Relaxed structures: P-3m1 TiTe2(0001) on Pnma ZrGe(110)

11 cells of TiTe2(0001) on 3 of ZrGe(110), with [5-4-10] along [1-11]; the film is strained by −1.1% and −2.9% in the plane and +2.4% along its normal. The learned potential PET-MAD placed the film on the substrate, for up to three pairs of terminations. DFT then relaxed up to 6 Å on each side of the interface, with the rest of the substrate held and the rest of the film rigid, and the same atoms of each slab alone.

The interface (42 Ge, 44 Te, 22 Ti and 42 Zr atoms), relaxed in r2SCAN+rVV10:
150
Lattice="5.3993 8.0849 0 -10.7985 8.0849 0 0 0 38.4" pbc="T T F"
Zr 0.528 3.167 7.535
Zr -4.871 11.252 7.535
Zr 0.528 11.252 7.535
Ge -2.164 2.324 7.586
Ge -7.563 10.409 7.586
Ge -2.164 10.409 7.586
Ge -4.636 5.801 7.853
Ge 0.763 5.801 7.853
Ge -4.636 13.886 7.853
Zr -2.053 4.989 8.56
Zr -7.452 13.074 8.56
Zr -2.053 13.074 8.56
Zr -8.823 8.116 8.977
Zr -3.424 8.116 8.977
Zr 1.976 8.116 8.977
Ge -6.195 7.355 9.133
Ge -0.795 7.355 9.133
Ge 4.604 7.355 9.133
Ge -3.506 2.669 9.769
Ge -8.905 10.754 9.769
Ge -3.506 10.754 9.769
Zr -0.715 1.843 10.139
Zr -6.115 9.928 10.139
Zr -0.715 9.928 10.139
Zr -4.716 5.005 10.653
Zr 0.683 5.006 10.653
Zr -4.716 13.09 10.653
Ge -1.875 4.18 11.128
Ge -7.274 12.265 11.128
Ge -1.875 12.265 11.128
Ge -10.021 7.62 11.4
Ge -4.622 7.62 11.4
Ge 0.777 7.62 11.4
Zr -7.41 6.822 11.832
Zr -2.011 6.822 11.832
Zr 3.388 6.822 11.832
Zr -8.806 9.927 12.368
Zr -3.406 9.927 12.368
Zr 1.993 9.927 12.368
Ge -0.821 1.045 12.781
Ge -6.221 9.13 12.781
Ge -0.821 9.13 12.781
Ge -3.521 4.489 13.111
Ge 1.878 4.489 13.111
Ge -3.521 12.574 13.111
Zr -0.703 3.697 13.541
Zr -6.108 11.777 13.575
Zr -0.709 11.778 13.559
Zr -4.698 6.815 14.065
Zr 0.715 6.814 14.07
Zr -4.696 14.898 14.085
Ge -7.315 6.021 14.503
Ge -1.907 6.022 14.486
Ge 3.494 6.011 14.528
Ge 0.796 1.374 14.816
Ge -4.612 9.47 14.798
Ge 0.779 9.463 14.817
Zr 3.363 8.646 15.219
Zr -7.422 8.656 15.215
Zr -2.03 8.651 15.216
Zr -3.418 3.73 15.723
Zr 1.988 3.728 15.783
Zr -3.417 11.82 15.762
Ge -0.824 2.872 16.121
Ge -6.224 10.96 16.211
Ge -0.853 10.954 16.194
Ge -3.492 6.306 16.724
Ge 1.906 6.301 16.752
Ge -3.502 14.377 16.781
Zr -6.112 5.53 16.947
Zr -0.726 5.507 16.923
Zr -6.131 13.611 17.046
Zr -10.115 8.701 17.428
Zr -4.693 8.706 17.379
Zr 0.682 8.669 17.43
Ge -7.25 7.894 17.889
Ge -1.869 7.864 17.893
Ge 3.483 7.932 17.937
Ge 0.575 3.306 18.216
Ge -4.766 11.389 18.227
Ge 0.611 11.422 18.175
Zr -2.089 2.493 18.494
Zr -7.524 10.445 18.595
Zr -2.043 10.453 18.676
Te -2.161 4.909 20.697
Te -9.094 7.958 20.724
Te -5.574 6.404 20.773
Te 0.797 7.257 20.766
Te -3.129 12.354 20.777
Te -6.537 13.804 20.777
Te 1.384 3.584 20.924
Te -2.684 8.626 20.913
Te -1.644 1.27 21.016
Te -6.027 10.091 21
Te 0.246 10.812 20.98
Ti -7.705 6.262 22.505
Ti -1.287 6.908 22.52
Ti -0.845 3.343 22.591
Ti -4.311 4.741 22.569
Ti 2.168 5.609 22.557
Ti -4.803 8.285 22.616
Ti -8.249 9.848 22.592
Ti -1.894 10.64 22.65
Ti -5.268 12.16 22.607
Ti -5.695 15.725 22.613
Ti 1.546 9.13 22.669
Te 0.451 1.587 24.305
Te -2.976 3.061 24.299
Te 0.015 5.272 24.266
Te -3.425 6.671 24.276
Te 2.954 7.477 24.335
Te -6.924 8.158 24.302
Te -0.578 8.884 24.326
Te -4.022 10.366 24.3
Te -7.401 11.88 24.273
Te -1.038 12.621 24.289
Te -4.388 14.066 24.306
Te -1.656 1.354 27.57
Te 1.289 3.559 27.57
Te -2.147 5.029 27.57
Te -5.583 6.499 27.57
Te 0.798 7.234 27.57
Te -9.019 7.969 27.57
Te -2.638 8.704 27.57
Te -6.074 10.174 27.57
Te 0.307 10.909 27.57
Te -3.129 12.379 27.57
Te -6.564 13.849 27.57
Ti -0.838 3.334 29.306
Ti -4.274 4.804 29.306
Ti 2.107 5.539 29.306
Ti -7.71 6.274 29.306
Ti -1.329 7.009 29.306
Ti 5.052 7.744 29.306
Ti -4.765 8.479 29.306
Ti 1.616 9.214 29.306
Ti -8.201 9.949 29.306
Ti -1.82 10.684 29.306
Ti -5.256 12.154 29.306
Te 0.469 1.621 31.051
Te -2.966 3.091 31.051
Te -0.021 5.296 31.051
Te -3.457 6.766 31.051
Te 2.924 7.501 31.051
Te -6.893 8.236 31.051
Te -0.512 8.971 31.051
Te -3.948 10.441 31.051
Te -7.384 11.911 31.051
Te -1.003 12.646 31.051
Te -4.439 14.116 31.051

The strained slab of P-3m1 TiTe2(0001) alone (44 Te and 22 Ti atoms), relaxed in r2SCAN+rVV10:
66
Lattice="5.3993 8.0849 0 -10.7985 8.0849 0 0 0 24" pbc="T T F"
Te -1.645 1.323 6.89
Te 1.3 3.527 6.89
Te -2.135 4.998 6.89
Te -5.571 6.468 6.89
Te 0.81 7.203 6.89
Te -9.007 7.937 6.89
Te -2.626 8.673 6.89
Te -6.062 10.142 6.89
Te 0.319 10.878 6.89
Te -3.117 12.347 6.89
Te -6.553 13.817 6.89
Ti -0.828 3.291 8.634
Ti -4.264 4.762 8.634
Ti 2.116 5.497 8.634
Ti -7.7 6.231 8.634
Ti -1.32 6.967 8.634
Ti 5.062 7.702 8.634
Ti -4.755 8.437 8.634
Ti 1.626 9.172 8.634
Ti -8.191 9.906 8.634
Ti -1.81 10.642 8.634
Ti -5.246 12.112 8.634
Te 0.479 1.585 10.357
Te -2.957 3.056 10.357
Te -0.012 5.261 10.357
Te -3.448 6.731 10.357
Te 2.933 7.465 10.357
Te -6.884 8.2 10.357
Te -0.503 8.935 10.357
Te -3.939 10.405 10.357
Te -7.375 11.875 10.357
Te -0.994 12.61 10.357
Te -4.43 14.08 10.357
Te -1.646 1.36 13.613
Te 1.299 3.565 13.613
Te -2.137 5.035 13.613
Te -5.573 6.505 13.613
Te 0.808 7.24 13.613
Te -9.008 7.975 13.613
Te -2.627 8.71 13.613
Te -6.063 10.18 13.613
Te 0.318 10.915 13.613
Te -3.118 12.385 13.613
Te -6.554 13.855 13.613
Ti -0.828 3.34 15.349
Ti -4.264 4.81 15.349
Ti 2.117 5.545 15.349
Ti -7.7 6.28 15.349
Ti -1.319 7.015 15.349
Ti 5.062 7.75 15.349
Ti -4.755 8.485 15.349
Ti 1.626 9.22 15.349
Ti -8.191 9.955 15.349
Ti -1.81 10.69 15.349
Ti -5.246 12.16 15.349
Te 0.48 1.627 17.094
Te -2.956 3.097 17.094
Te -0.011 5.302 17.094
Te -3.447 6.772 17.094
Te 2.934 7.507 17.094
Te -6.883 8.242 17.094
Te -0.502 8.977 17.094
Te -3.938 10.447 17.094
Te -7.374 11.917 17.094
Te -0.993 12.652 17.094
Te -4.429 14.122 17.094

The interface (42 Ge, 44 Te, 22 Ti and 42 Zr atoms), relaxed in r2SCAN+rVV10:
150
Lattice="5.3993 8.0849 0 -10.7985 8.0849 0 0 0 38.4" pbc="T T F"
Ge -4.759 5.754 7.281
Ge 0.64 5.754 7.281
Ge -4.759 13.839 7.281
Zr -2.077 5.12 7.936
Zr 3.322 5.12 7.936
Zr -2.077 13.205 7.936
Ge -6.165 7.476 8.404
Ge -0.766 7.477 8.404
Ge 4.634 7.477 8.404
Zr -8.807 8.077 8.47
Zr -3.408 8.077 8.47
Zr 1.991 8.077 8.47
Ge -3.42 2.696 8.851
Ge -8.819 10.781 8.851
Ge -3.42 10.781 8.851
Zr -0.659 1.869 9.571
Zr -6.059 9.954 9.571
Zr -0.659 9.954 9.571
Zr -4.712 4.982 9.993
Zr 0.687 4.983 9.993
Zr -4.713 13.067 9.993
Ge -1.881 4.162 10.444
Ge -7.28 12.247 10.444
Ge -1.881 12.247 10.444
Ge -10.05 7.614 10.79
Ge -4.651 7.614 10.79
Ge 0.749 7.614 10.79
Zr -7.413 6.816 11.181
Zr -2.013 6.816 11.181
Zr 3.386 6.816 11.181
Zr -8.819 9.968 11.665
Zr -3.419 9.968 11.665
Zr 1.98 9.968 11.665
Ge -0.849 1.051 12.155
Ge -6.248 9.136 12.155
Ge -0.849 9.136 12.155
Ge -3.526 4.515 12.456
Ge 1.874 4.515 12.456
Ge -3.526 12.6 12.456
Zr -0.706 3.694 12.898
Zr -6.106 11.778 12.898
Zr -0.706 11.779 12.898
Zr -4.693 6.825 13.401
Zr 0.707 6.825 13.401
Zr -4.693 14.909 13.401
Ge -7.289 6.027 13.816
Ge -1.88 6.031 13.813
Ge 3.519 6.032 13.803
Ge 0.833 1.398 14.148
Ge 0.838 9.5 14.13
Ge -4.558 9.485 14.152
Zr -1.974 8.669 14.64
Zr 3.409 8.667 14.63
Zr -7.39 8.651 14.658
Zr -3.362 3.735 15.119
Zr 2.023 3.719 15.102
Zr -3.362 11.814 15.101
Ge -6.146 10.986 15.534
Ge -0.764 2.892 15.573
Ge -0.751 10.998 15.551
Ge 1.926 6.4 15.812
Ge -3.458 6.4 15.867
Ge -3.476 14.438 15.946
Zr -6.051 5.582 16.22
Zr -0.659 5.577 16.228
Zr -6.075 13.658 16.228
Zr 0.712 8.68 16.717
Zr -10.105 8.658 16.753
Zr -4.691 8.66 16.766
Ge 3.467 7.849 17.421
Ge -7.317 7.805 17.472
Ge -1.888 7.87 17.451
Ge 0.82 3.102 17.747
Ge -4.559 11.202 17.701
Ge 0.843 11.218 17.719
Zr -7.384 10.466 17.915
Zr -1.965 2.423 18.042
Zr -1.91 10.576 17.994
Zr 2.085 5.481 18.317
Zr -3.359 5.549 18.456
Zr -3.448 13.634 18.636
Ge -6.067 4.89 18.789
Ge -0.62 4.912 18.85
Ge -6.162 12.807 18.778
Te -4.189 8.326 20.895
Te -7.593 9.929 20.923
Te -5.126 15.758 20.866
Te 2.241 9.175 20.968
Te -1.249 10.544 20.994
Te -7.119 6.217 21.069
Te -0.761 6.916 21.097
Te -4.635 12.082 21.081
Te -0.316 3.249 21.167
Te -3.705 4.647 21.19
Te 2.594 5.48 21.166
Ti 3.591 7.507 22.717
Ti -6.273 8.208 22.711
Ti -9.692 9.593 22.714
Ti -3.367 10.238 22.74
Ti -2.924 6.715 22.799
Ti 0.107 8.879 22.772
Ti -6.815 11.835 22.805
Ti -0.519 12.501 22.831
Ti -3.903 14.103 22.766
Ti -2.375 2.955 22.898
Ti 0.444 5.254 22.926
Te -1.005 1.275 24.513
Te 1.868 3.491 24.478
Te -5.073 6.455 24.459
Te 1.426 7.224 24.486
Te -8.412 7.94 24.45
Te -2.051 8.652 24.488
Te -5.489 10.129 24.454
Te 0.838 10.842 24.518
Te -2.636 12.306 24.457
Te -6 13.823 24.471
Te -1.65 4.988 24.581
Te -0.264 3.294 27.749
Te -3.699 4.764 27.749
Te 2.682 5.499 27.749
Te -7.135 6.234 27.749
Te -0.754 6.969 27.749
Te -4.19 8.439 27.749
Te 2.191 9.174 27.749
Te -7.626 9.909 27.749
Te -1.245 10.644 27.749
Te -4.681 12.114 27.749
Te -5.172 15.789 27.749
Ti 1.045 1.599 29.485
Ti -2.391 3.069 29.485
Ti -5.827 4.539 29.485
Ti 0.554 5.274 29.485
Ti -2.881 6.744 29.485
Ti 3.499 7.479 29.485
Ti -6.317 8.214 29.485
Ti 0.064 8.949 29.485
Ti -3.372 10.419 29.485
Ti -6.808 11.889 29.485
Ti -3.863 14.094 29.485
Te -1.083 1.356 31.23
Te 1.862 3.561 31.23
Te -1.574 5.031 31.23
Te -5.01 6.501 31.23
Te 1.371 7.236 31.23
Te -8.446 7.971 31.23
Te -2.065 8.706 31.23
Te -5.501 10.176 31.23
Te 0.88 10.911 31.23
Te -2.556 12.381 31.23
Te -5.992 13.851 31.23
